Relaxed structures: amorphous B59P23Al18 oxide

A learned potential made each cell by melting and quenching, and DFT then relaxed it at 0 K.

A cell of the glass, with its volume free (Al7B21O62P8), relaxed in r2SCAN+rVV10:
98
Lattice="10.8096 0 0 0 10.8096 0 0 0 10.8096" pbc="T T T"
O 0.972 9.333 0.013
O 0.063 6.201 0.054
O 3.079 0.016 0.249
O 2.486 6.077 0.285
O 7.057 8.756 0.382
O 0.843 2.442 0.577
P 3.691 6.922 0.658
O 9.048 7.511 0.66
B 8.34 8.688 0.74
O 3.121 8.419 0.797
B 10.224 6.929 1.002
O 9.042 9.852 1.141
Al 7.746 2.759 1.321
O 6.884 1.3 1.474
B 1.47 2.572 1.735
Al 3.385 0.549 1.962
O 4.257 6.578 1.99
O 2.677 2.121 2.095
O 6.815 4.025 2.13
O 10.786 6.958 2.256
B 9.722 9.82 2.31
B 6.292 0.539 2.4
O 9.172 2.691 2.402
O 4.974 0.284 2.469
O 2.216 10.254 2.687
O 10.667 10.764 2.661
O 0.765 3.28 2.831
O 9.523 8.76 3.173
B 1.109 10.723 3.213
B 10.552 7.842 3.268
O 7.129 0.003 3.439
P 10.152 3.254 3.362
P 6.471 4.212 3.592
O 5.024 4.635 3.737
Al 4.062 6.113 3.697
O 2.361 6.38 3.882
O 9.798 4.565 4.009
O 7.454 5.245 4.208
O 6.64 2.864 4.337
O 0.592 7.972 4.314
O 5.952 8.903 4.33
B 6.906 9.832 4.327
O 1.271 0.616 4.469
O 10.15 2.223 4.613
B 1.76 7.291 4.653
B 8.75 5.151 4.936
O 4.856 6.947 4.947
B 5.671 7.915 5.286
P 0.184 1.178 5.356
O 9.189 6.416 5.382
O 7.825 9.759 5.425
O 10.04 10.785 5.636
Al 6.614 2.189 5.918
O 2.219 7.623 5.921
O 8.582 4.222 6.096
O 5.385 0.973 6.214
O 8.061 1.286 6.342
B 10.014 6.912 6.346
P 8.597 10.708 6.289
O 3.017 1.629 6.422
O 6.208 8.034 6.558
O 0.662 1.679 6.677
O 0.385 6.387 6.761
O 1.934 3.74 6.927
B 1.717 6.818 6.908
O 6.879 5.808 6.958
O 9.513 8.059 6.966
P 4.157 0.879 7.085
B 1.904 2.404 7.1
O 6.517 3.389 7.172
P 7.579 4.484 7.249
O 3.806 10.206 7.32
B 6.697 7.121 7.438
O 8.826 10.158 7.696
O 2.499 6.369 7.903
B 9.568 8.956 7.947
Al 2.39 4.701 8.321
O 4.39 1.514 8.49
O 8.274 4.49 8.591
B 4 9.565 8.564
O 2.073 2.066 8.659
O 7.015 7.388 8.701
B 3.444 2.512 8.863
O 10.001 2.892 8.992
O 3.756 3.768 9.028
O 10.273 8.903 9.096
O 5.152 9.388 9.134
O 2.771 9.22 9.185
O 0.139 0.372 9.547
B 8.896 3.476 9.451
Al 0.524 2.077 9.73
O 1.281 4.617 9.668
B 0.109 9.906 9.794
Al 6.075 8.131 9.931
O 4.757 6.991 10.41
B 1.23 5.612 10.533
O 8.259 3.263 10.598
P 2.488 9.5 10.683

A cell of the glass, with its volume free (Al6B21O63P9), relaxed in r2SCAN+rVV10:
99
Lattice="10.8948 0 0 0 10.8948 0 0 0 10.8948" pbc="T T T"
O 10.609 0.127 0.039
O 7.776 8.811 0.068
O 3.667 2.369 0.738
B 4.843 3.022 0.742
O 5.654 7.945 0.749
O 7.527 3.214 0.752
O 2.76 5.973 0.814
P 10.418 3.007 1.106
O 1.023 3.117 1.122
B 8.173 9.024 1.353
O 9.85 4.372 1.611
O 9.41 9.327 1.742
Al 10.543 0 1.845
O 9.866 1.819 1.807
Al 2.352 2.137 1.765
Al 10.647 7.893 1.761
O 1.597 0.547 1.924
O 5.436 3.513 1.889
B 2.238 6.662 1.919
B 6.847 3.498 2
B 5.986 8.344 1.979
O 0.856 9.318 2.016
B 1.932 10.122 2.095
O 0.961 6.685 2.231
O 7.457 5.089 2.258
O 9.302 6.736 2.298
O 7.192 8.877 2.352
O 3.219 9.731 2.356
P 8.913 5.302 2.516
O 3.22 7.304 2.665
B 3.725 8.527 2.703
O 5.123 8.601 3.036
O 6.735 0.545 3.137
O 7.393 2.869 3.121
O 2.633 2.616 3.42
B 7.509 1.598 3.532
O 10.276 0.003 3.648
O 0.452 3.622 3.891
Al 6.246 9.978 3.89
O 9.316 4.879 3.975
O 8.506 1.407 4.485
B 9.419 0.392 4.571
P 1.824 3.141 4.572
B 10.255 4.086 4.578
O 2.503 4.612 4.789
O 4.799 10.413 4.861
O 7.377 9.284 5.033
O 2.914 8.841 5.252
O 1.732 6.816 5.49
O 1.712 2.386 5.805
O 4.134 6.166 5.777
B 1.799 8.196 5.825
O 10.235 3.813 5.907
P 2.675 5.676 5.89
P 3.986 9.747 5.939
O 9.332 10.628 5.86
P 8.207 9.64 6.263
O 6.383 6.069 6.43
O 8.09 4.458 6.614
O 0.899 8.768 6.557
B 5.107 5.74 6.725
O 8.948 8.417 6.789
O 4.84 8.87 6.84
O 3.211 10.786 6.769
B 9.296 3.914 6.861
B 7.451 5.565 7.11
O 2.371 5.185 7.278
O 7.285 10.212 7.347
Al 10.477 8.563 7.669
O 4.755 5.021 7.791
B 3.536 0.318 8.095
O 3.356 3.132 8.119
O 9.646 3.473 8.145
Al 5.806 9.635 8.137
B 3.476 4.535 8.222
O 7.945 6.152 8.241
B 2.36 2.352 8.529
O 10.595 6.984 8.451
O 4.702 10.892 8.641
O 2.494 1.016 8.671
O 10.196 1.147 8.798
O 1.097 2.939 8.898
O 10.419 9.726 8.894
P 10.523 2.588 9.05
B 8.182 5.369 9.331
O 6.068 8.471 9.358
O 7.368 4.331 9.546
O 3.165 4.957 9.579
O 2.463 7.444 9.632
B 10.442 10.81 9.646
P 10.537 6.564 9.893
O 0.824 5.562 10.157
O 9.262 5.697 10.151
P 2.386 6.101 10.202
O 5.509 3.21 10.427
O 10.027 3.044 10.455
B 6.817 3.562 10.546
B 6.496 8.399 10.594
O 10.573 7.667 10.891

A cell of the glass, with its volume free (Al6B22O62P8), relaxed in r2SCAN+rVV10:
98
Lattice="10.8077 0 0 0 10.8077 0 0 0 10.8077" pbc="T T T"
O 2.537 3.007 0.064
O 7.285 4.316 0.101
O 3.754 5.158 0.139
B 4.817 6.229 0.125
P 1.08 2.409 0.235
O 10.358 9.523 0.199
O 7.826 9.58 0.251
O 8.019 6.672 0.416
O 4.17 7.551 0.372
O 4.931 2.967 0.692
P 3.689 3.806 0.824
P 3.112 8.459 0.903
P 7.227 5.499 1.039
P 9.126 9.827 1.028
O 5.763 5.968 1.21
O 9.125 0.539 1.291
O 0.754 2.441 1.731
O 3.739 9.661 1.665
O 2.254 7.646 1.884
O 8.171 2.49 2.24
O 3.283 3.957 2.255
O 8.979 9.01 2.295
B 8.767 1.332 2.426
O 7.821 5.233 2.394
O 0.144 7.801 2.833
B 4.484 9.683 2.836
B 0.994 1.886 3.05
B 1.438 8.052 2.956
O 0.641 0.587 3.273
O 5.058 8.5 3.269
Al 8.075 3.795 3.391
B 9.854 8.507 3.444
O 4.658 0.04 3.454
O 9.143 0.827 3.636
B 10.276 0.06 3.782
Al 2.859 3.76 3.914
O 1.554 2.655 3.961
O 2.066 8.672 3.997
O 6.484 3.686 4.151
O 9.08 7.504 4.191
B 5.986 8.519 4.258
O 10.233 9.607 4.259
O 9.331 3.911 4.526
O 2.414 5.371 4.461
O 6.637 7.333 4.564
B 5.19 0.161 4.775
O 4.167 3.092 4.829
O 5.998 1.357 4.888
O 6.286 9.704 4.918
P 5.647 2.839 5.056
P 8.045 7.329 5.282
B 1.925 8.64 5.354
P 1.83 5.922 5.743
O 0.326 5.839 5.782
O 4.215 10.778 5.77
Al 9.671 4.877 5.854
O 8.31 6.03 6.001
O 2.205 7.399 5.975
O 1.633 9.679 6.121
O 8.107 10.778 6.119
B 7.19 9.718 6.233
O 7.964 8.457 6.288
O 5.982 3.252 6.519
O 9.413 1.773 6.81
O 2.473 5.145 6.907
B 3.926 0.537 6.968
B 8.646 0.643 7.125
O 6.287 9.806 7.302
B 1.782 10.105 7.432
O 4.548 1.622 7.516
O 9.983 4.015 7.468
O 2.901 0.035 7.747
B 5.348 2.705 7.667
B 9.343 2.79 7.688
O 5.114 7.8 7.786
B 5.883 8.865 8.169
B 2.366 5.669 8.252
O 0.84 9.891 8.368
O 8.38 0.382 8.47
O 3.334 6.52 8.605
B 4.654 6.848 8.668
O 5.588 3.307 8.819
O 8.66 2.704 8.866
O 1.314 5.343 8.97
Al 10.568 4.644 9.134
B 8.058 1.477 9.252
O 8.351 7.986 9.342
O 9.451 5.864 9.495
O 6.214 9.054 9.497
O 5.435 6.324 9.652
B 7.469 8.869 9.928
B 8.646 6.798 9.96
Al 0.938 10.095 10.073
O 7.157 1.49 10.223
O 0.134 3.3 10.279
Al 6.29 2.983 10.36
O 1.131 1 10.518
O 2.272 9.093 10.634

A cell of the glass, with its volume free (Al7B21O62P8), relaxed in r2SCAN+rVV10:
98
Lattice="10.6509 0 0 0 10.6509 0 0 0 10.6509" pbc="T T T"
B 2.44 6.412 0.061
B 1.874 0.72 0.156
O 6.699 2.625 0.31
B 8.249 9.131 0.303
B 7.08 3.971 0.503
O 2.952 1.186 0.732
B 4.262 0.588 0.889
O 7.117 9.352 1.01
O 1.664 6.008 1.065
O 4.325 9.854 1.098
O 8.1 4.321 1.223
O 10.564 3.265 1.275
B 0.705 6.704 1.814
O 4.975 1.392 1.907
B 3.802 9.006 2.002
Al 9.567 4.491 2.145
O 4.322 7.723 2.103
O 0.919 8.042 2.055
O 10.259 6.073 2.204
B 7.336 9.528 2.378
O 8.652 9.345 2.724
O 2.737 9.417 2.801
O 3.311 2.868 3.047
O 4.746 5.557 2.984
B 3.964 6.713 2.964
B 1.525 8.845 2.999
P 4.687 2.19 3.15
O 5.709 3.365 3.166
O 6.367 9.865 3.236
B 5.731 4.766 3.409
O 1.451 4.233 3.616
O 2.843 6.774 3.703
B 2.128 3.098 3.783
O 9.021 4.146 3.768
O 0.71 9.259 4.044
O 6.846 5.199 4.054
Al 9.551 9.043 4.112
O 4.873 1.33 4.382
B 7.952 4.489 4.448
Al 1.936 5.601 4.584
Al 6.075 0.012 4.732
O 1.78 2.117 4.654
O 9.198 7.565 5.002
O 9.627 10.418 5.25
O 7.47 0.872 5.34
O 0.694 6.408 5.43
B 8.793 0.819 5.469
O 3.119 4.807 5.629
O 9.483 2.027 5.775
O 7.906 4.071 5.834
Al 0.886 9.903 5.821
O 5.556 9.553 5.929
B 1.942 1.796 5.969
O 2.541 9.243 6.023
P 10.23 7.213 6.101
O 5.171 3.598 6.266
O 1.302 0.801 6.53
P 9.081 3.229 6.604
P 3.708 3.855 6.621
O 2.891 2.559 6.744
O 0.107 8.527 6.661
B 5.284 8.539 6.713
O 6.147 7.403 6.808
O 10.303 4.001 6.943
O 9.629 6.399 7.227
B 2.971 8.978 7.226
Al 6.56 3.623 7.356
O 4.187 8.441 7.546
O 8.165 2.932 7.793
B 6.226 6.705 7.914
O 3.751 4.498 8.03
O 6.593 5.293 8.111
O 9.511 0.445 8.23
O 1.634 5.63 8.172
Al 10.579 5.228 8.326
O 2.118 9.265 8.366
O 5.758 2.643 8.63
B 2.776 5.242 8.721
O 5.971 7.004 9.249
O 7.262 0.794 9.367
O 0.165 3.734 9.432
P 8.841 0.675 9.495
B 6.262 5.69 9.51
O 0.156 8.301 9.607
O 9.884 6.091 9.721
P 1.578 8.813 9.698
P 6.116 1.783 9.808
B 9.752 7.377 9.946
O 3.19 5.53 9.995
O 4.987 0.904 10.237
O 9.185 2.024 10.264
O 2.503 7.755 10.298
O 0.892 1.568 10.358
P 10.58 2.75 10.51
O 8.632 7.903 10.531
O 6.25 4.915 10.556
O 1.592 10.019 10.632
O 9.039 10.245 10.574

A cell of the glass, with its volume free (Al7B21O62P8), relaxed in r2SCAN+rVV10:
98
Lattice="10.7195 0 0 0 10.7195 0 0 0 10.7195" pbc="T T T"
O 2.157 2.063 0.121
P 2.882 6.454 0.224
O 3.672 9.693 0.206
B 8.486 1.975 0.323
O 9.702 5.035 0.41
P 4.89 10.559 0.47
O 7.453 2.986 0.629
O 2.009 7.574 0.715
Al 2.046 9.346 0.827
Al 3.714 2.494 0.91
O 0.559 10.357 0.921
Al 0.505 1.445 0.964
O 6.269 5.078 1.005
O 6.048 9.773 1.044
O 9.602 2.078 1.054
O 3.296 5.528 1.339
P 6.98 6.439 1.258
O 4.512 1.009 1.363
B 9.605 5.677 1.599
O 8.336 6.171 1.938
O 6.113 7.201 2.204
O 3.468 3.413 2.322
B 3.181 4.693 2.526
O 10.643 5.82 2.454
O 1.152 1.85 2.578
Al 6.221 8.936 2.567
O 2.454 9.561 2.572
O 7.711 9.131 3.319
O 4.816 9.416 3.44
O 3.378 7.425 3.489
O 8.96 0.389 3.637
P 3.378 8.949 3.606
O 2.828 5.179 3.711
B 0.011 6.485 3.697
B 8.704 9.76 3.931
P 0.832 1.84 4.033
B 2.561 6.46 4.216
O 10.11 2.375 4.287
O 1.181 6.805 4.284
O 9.575 6.838 4.323
B 9.179 1.352 4.527
O 0.883 0.463 4.674
O 1.786 2.768 4.809
O 9.507 9.155 4.855
O 2.946 9.33 5.009
B 9.404 7.831 5.257
O 8.524 1.369 5.728
B 2.846 2.523 5.688
O 3.142 6.547 5.714
Al 2.006 10.498 5.803
O 3.624 3.548 5.992
O 3.043 1.221 6.198
O 5.794 4.235 6.595
O 9.13 7.608 6.556
B 4.718 3.503 6.887
O 8.323 5.386 7.067
P 8.837 1.682 7.215
O 10.244 2.388 7.236
P 3.114 6.654 7.189
O 1.518 9.842 7.298
B 8.573 6.666 7.378
Al 7.156 4.251 7.627
O 5.342 10.576 7.607
O 7.774 2.611 7.696
O 1.627 6.403 7.653
Al 4.064 1.04 7.78
O 8.959 0.393 7.947
O 4.636 2.637 7.938
O 3.646 7.921 7.933
O 4.051 5.736 8.023
B 0.1 2.907 8.401
O 1.444 2.769 8.584
O 8.257 7.136 8.648
O 5.898 7.252 8.635
B 1.808 10.134 8.551
B 6.062 10.468 8.745
O 2.603 0.617 8.822
B 4.545 6.983 8.788
B 1.198 5.978 8.88
O 7.244 9.896 9.031
O 10.609 5.795 9.061
O 10.006 3.561 9.305
B 7.085 7.228 9.265
O 6.815 4.464 9.386
B 8.469 10.631 9.371
B 1.69 1.671 9.494
O 1.28 9.483 9.642
O 5.333 0.427 9.826
O 0.383 1.033 9.766
B 10.105 4.798 9.869
O 2.047 5.615 9.93
O 9.535 9.877 9.929
O 8.098 1.115 10.105
O 4.15 6.917 10.215
B 0.096 10.303 10.19
O 4.996 3.287 10.681
P 6.385 3.85 10.692
O 7.177 7.199 10.69

A cell of the glass, with its volume free (Al6B21O63P9), relaxed in r2SCAN+rVV10:
99
Lattice="11.0904 0 0 0 11.0904 0 0 0 11.0904" pbc="T T T"
O 4.528 6.038 0.02
O 0.881 8.493 0.23
O 8.96 4.211 0.34
B 9.057 2.862 0.513
O 7.716 9.397 0.521
O 4.97 2.714 0.785
O 3.558 7.979 0.779
P 6.993 8.094 0.789
O 2.593 4.04 0.951
B 3.756 6.673 1.015
O 7.878 6.893 0.999
B 8.783 10.294 0.958
O 8.283 2.187 1.379
B 3.071 9.014 1.536
O 3.748 10.172 1.525
B 0.763 8.616 1.63
B 3.266 4.578 1.962
O 6.011 8.239 1.977
O 3.364 5.955 2.092
O 10.653 8.605 2.226
P 4.836 2.53 2.304
O 1.921 8.836 2.266
O 9.113 10.343 2.252
O 3.993 1.269 2.515
O 10.858 1.975 2.734
B 4.102 10.917 2.667
O 4.031 3.771 2.843
Al 7.883 2.398 3.026
B 10.152 9.71 2.96
O 5.508 10.519 3.036
O 6.114 2.476 3.061
P 5.873 9.076 3.391
O 0.114 10.61 3.452
O 7.377 9.183 3.724
P 0.114 1.035 3.787
O 8.382 3.866 3.808
O 3.233 10.547 3.826
O 8.212 1.094 4.127
O 1.605 1.306 4.331
O 5.044 8.3 4.299
O 9.573 9.11 4.389
B 8.254 8.847 4.696
P 2.784 0.444 4.874
B 8.852 4.354 4.93
O 10.398 1.161 5.134
O 0.22 7.596 5.111
B 8.999 0.945 5.167
O 9.631 5.382 5.179
O 3.899 1.399 5.25
B 10.614 8.668 5.447
O 1.297 4.831 5.784
Al 11.087 6.025 5.828
O 7.91 8.233 5.849
O 2.235 10.776 6.082
O 8.444 3.618 6.204
O 8.502 0.587 6.394
O 10.548 9.412 6.524
Al 5.044 1.155 6.56
O 5.617 10.628 6.579
O 6.264 2.409 6.65
B 6.938 7.76 6.664
B 1.93 4.512 6.901
O 2.566 3.244 7.039
B 5.049 9.472 6.959
O 7.231 6.431 7.136
O 5.829 8.319 7.142
P 7.519 3.017 7.209
O 3.734 9.339 7.334
B 2.543 10.007 7.256
B 8.975 0.903 7.637
O 11.002 6.356 7.572
O 3.943 1.377 7.916
O 2.017 5.308 8.03
Al 10.936 9.963 8.111
O 8.301 2.09 8.165
O 6.991 4.183 8.163
O 1.597 9.966 8.182
O 9.879 0.273 8.341
P 2.937 2.446 8.307
B 1.02 6.217 8.295
P 7.057 5.71 8.466
O 1.624 1.761 8.803
O 5.68 6.02 9.085
O 10.48 8.743 9.332
O 3.54 3.333 9.381
O 8.143 6.009 9.435
O 1.256 7.003 9.444
B 1.523 1.168 10.121
P 0.134 7.761 10.198
B 5.396 6.639 10.305
O 0.415 0.419 10.4
O 6.123 7.798 10.615
B 10.253 0.861 10.761
O 9.988 2.187 10.804
O 10.328 6.736 10.846
O 2.507 1.38 10.98
O 9.315 10.974 11.042
Al 3.393 2.858 11.072
Al 8.888 5.826 11.055
